Computed properties of Hf2Cr3Fe (R-3m)

This crystal was modelled from Hf2Mn3Co (R-3m; itself a constructed crystal) by replacing Co by Fe, then replacing Mn by Cr.

We optimised the atoms and lattice with plane-wave r2SCAN in VASP, keeping the symmetry. We then ran optPBE-vdW (VASP) on the result. For comparison we relaxed it with PBEsol (VASP) and the machine-learned potential MACE-MPA-0.

Computing times, on virtual CPUs of a shared Intel Xeon server
Method | k-points | One run
r2SCAN (VASP) | 10×10×10 | not given
PBEsol (VASP) | 10×10×10 | not given
optPBE-vdW (VASP) | 10×10×10 | not given
MACE-MPA-0 | n/a | under 1 s on 1 CPU
PBEsol+DMFT (w2dynamics) | 12×12×12 | 12 min on 8 CPUs
One run is the wall time to compute the 6-atom cell from scratch, at fixed geometry with those k-points, plus any analysis of its bands, orbitals and charges, which differs between methods. DMFT's k-points and times are for primitive cells, which can have fewer atoms, and one run covers its bands and all the iterations of its loop.

r2SCAN tends to overstate a metal's moments. optPBE-vdW is a nonlocal van der Waals functional whose exchange was fitted to molecular dimers. The density of states is a broadened average over interpolated bands, and can be 20% or more from the value at the Fermi level itself. Bulk Hf2Cr3Fe was computed with parallel spins. At its relaxed geometry under PBEsol, one antiparallel start ends within 15 meV per magnetic atom, so the true order is left open. That test may not hold for r2SCAN, which finds much larger moments.

Property | r2SCAN | PBEsol | MACE-MPA-0 | optPBE-vdW
Formation energy (eV/atom) | 0.073 | −0.157 | −0.147 | n/a
Spin moment per atom (μB) | 0.28 | 0.07 | n/a | 0.08
Volume per atom (Å³) | 14.39 | 13.96 | 14.84 | n/a
Bulk modulus (GPa) | n/a | n/a | 180 | n/a
Density of states at E_F (states/eV per atom) | 0.86 | 0.98 | n/a | 1.00

It has no band gap in r2SCAN, and the states at the Fermi level are mainly Cr d. Dynamical mean-field theory (PBEsol+DMFT in w2dynamics; U = 4.5 eV and J = 0.7 eV on Cr d; U = 6.6 eV and J = 0.82 eV on Fe d) describes the paramagnet at 600 K. Such results depend on U and J. The paramagnet is a Fermi liquid. It has a mass enhancement of 1.4 and no large unscreened d moment.

At 0 K, MACE-MPA-0 finds no imaginary vibration in a supercell of 48 atoms. In r2SCAN it is unstable against its elements.

Trigonal, R-3m (No. 166, hexagonal axes), with a = 4.888 Å, c = 12.518 Å
Cr 9d (0, 1/2, 1/2)
Fe 3a (0, 0, 0)
Hf 6c (0, 0, 0.3755)